Relaxed crystal structures

UCoSb2 (P4/nmm), relaxed in r2SCAN:
{"group": "P4/nmm", "origin": 2, "cell": {"a": 4.366, "c": 9.311}, "sites": [["U", "2c", 0.25, 0.25, 0.2682], ["Co", "2b", 0.75, 0.25, 0.5], ["Sb", "2a", 0.75, 0.25, 0], ["Sb", "2c", 0.25, 0.25, 0.6489]]}

UCoBi2 (P4/nmm), relaxed in r2SCAN:
{"group": "P4/nmm", "origin": 2, "cell": {"a": 4.548, "c": 9.381}, "sites": [["U", "2c", 0.25, 0.25, 0.2804], ["Co", "2b", 0.75, 0.25, 0.5], ["Bi", "2a", 0.75, 0.25, 0], ["Bi", "2c", 0.25, 0.25, 0.6558]]}

CoUTe2 (P4/nmm), relaxed in r2SCAN:
{"group": "P4/nmm", "origin": 2, "cell": {"a": 4.519, "c": 9.1}, "sites": [["U", "2c", 0.25, 0.25, 0.2678], ["Co", "2b", 0.75, 0.25, 0.5], ["Te", "2a", 0.75, 0.25, 0], ["Te", "2c", 0.25, 0.25, 0.6487]]}

UCoSb2 (I4/mmm), relaxed in r2SCAN:
{"group": "I4/mmm", "cell": {"a": 4.387, "c": 18.54}, "sites": [["U", "4e", 0, 0, 0.1319], ["Co", "4d", 0, 0.5, 0.25], ["Sb", "4c", 0, 0.5, 0], ["Sb", "4e", 0, 0, 0.3232]]}

YCoSb2 (C2/c), no spin, relaxed in r2SCAN:
{"group": "C2/c", "cell": {"a": 18.593, "b": 6.337, "c": 6.238, "beta": 103.23}, "sites": [["Y", "8f", 0.1324, 0.2468, 0.1057], ["Co", "8f", 0.0662, 0.2476, 0.5418], ["Sb", "4e", 0, 0.5034, 0.25], ["Sb", "4e", 0, 0.996, 0.25], ["Sb", "8f", 0.2005, 0.2797, 0.6584]]}
